Relaxed surfaces of KBaAuTe (P4/nmm)

Miller indices refer to the conventional cell with roughly a = 5.8 Å, c = 8.4 Å. A slab's termination, or an adsorbate's site, needn't be the most stable one. Unless it was free, the lattice is the bulk crystal's, which may come from another functional.

A (101) slab (6 Au, 6 Ba, 6 K and 6 Te atoms), relaxed in r2SCAN:
24
Lattice="5.8093 0 0 0 10.1781 0 0 0 29.7737" pbc="T T F"
Au 1.452 0.957 8.022
Ba 4.357 2.413 8.846
K 1.452 7.785 8.92
Te 1.452 4.313 9.912
Te 4.357 9.335 10.169
Ba 1.452 0.95 11.294
K 4.357 5.95 11.374
Au 4.357 2.429 12.194
Au 1.452 7.992 12.676
K 1.452 4.39 13.595
Ba 4.357 9.455 13.702
Te 1.452 1.037 14.852
Te 4.357 6.057 14.921
Ba 1.452 7.817 16.071
K 4.357 2.703 16.179
Au 4.357 9.279 17.098
Au 1.452 4.665 17.58
K 1.452 1.143 18.4
Ba 4.357 6.143 18.48
Te 1.452 7.937 19.605
Te 4.357 2.78 19.861
Ba 1.452 4.68 20.927
K 4.357 9.487 20.853
Au 4.357 6.136 21.751

A (100) slab (6 Au, 6 Ba, 6 K and 6 Te atoms), relaxed in r2SCAN:
24
Lattice="5.8093 0 0 0 8.3574 0 0 0 30.3232" pbc="T T F"
Te 4.357 6.133 7.894
Ba 1.452 4.161 7.952
K 1.452 8.267 8.012
Au 4.357 2.251 8.067
Te 1.452 2.07 10.81
Ba 4.357 4.14 10.814
Au 1.452 5.91 10.751
K 4.357 8.315 10.755
Au 4.357 2.376 13.742
Ba 1.452 4.162 13.711
Te 4.357 6.254 13.696
K 1.452 8.35 13.727
K 4.357 0.007 16.596
Te 1.452 2.104 16.627
Ba 4.357 4.195 16.612
Au 1.452 5.981 16.581
Ba 1.452 4.217 19.509
Te 4.357 6.287 19.513
K 1.452 0.042 19.568
Au 4.357 2.448 19.572
K 4.357 0.091 22.312
Au 1.452 6.106 22.256
Te 1.452 2.225 22.429
Ba 4.357 4.196 22.371

A (201) slab (8 Au, 8 Ba, 8 K and 8 Te atoms), relaxed in r2SCAN:
32
Lattice="5.8093 0 0 0 17.6955 0 0 0 26.7746" pbc="T T F"
K 1.452 16.148 8.088
Te 4.357 0.394 8.613
Au 1.452 9.595 8.817
Ba 1.452 2.366 9.27
Ba 4.357 11.174 9.268
Au 4.357 4.111 9.941
Te 1.452 13.261 9.859
K 1.452 6.579 10.461
K 4.357 15.201 10.839
Te 4.357 8.427 11.38
Au 1.452 17.537 11.423
Ba 4.357 1.509 12.007
Ba 1.452 10.41 12.019
Au 4.357 12.09 12.502
Te 1.452 3.531 12.568
K 4.357 5.532 13.344
K 1.452 14.336 13.431
Te 4.357 16.337 14.207
Au 1.452 7.778 14.272
Ba 1.452 0.664 14.767
Ba 4.357 9.458 14.755
Au 4.357 2.331 15.352
Te 1.452 11.441 15.394
K 1.452 4.667 15.935
K 4.357 13.289 16.314
Au 1.452 15.757 16.833
Te 4.357 6.607 16.915
Ba 1.452 8.694 17.506
Ba 4.357 17.503 17.505
Au 4.357 10.273 17.957
Te 1.452 1.779 18.162
K 4.357 3.72 18.687

A (001) slab (4 Au, 4 Ba, 4 K and 4 Te atoms), relaxed in r2SCAN:
16
Lattice="5.8093 0 0 0 5.8093 0 0 0 32.5147" pbc="T T F"
K 4.357 1.452 8.362
Te 1.452 1.452 10.013
Au 4.357 4.357 10.323
Ba 1.452 4.357 11.944
Ba 4.357 1.452 12.214
Au 1.452 1.452 13.885
Te 4.357 4.357 14.161
K 1.452 4.357 16.184
K 4.357 1.452 16.331
Te 1.452 1.452 18.354
Au 4.357 4.357 18.63
Ba 1.452 4.357 20.3
Ba 4.357 1.452 20.571
Au 1.452 1.452 22.192
Te 4.357 4.357 22.502
K 1.452 4.357 24.153
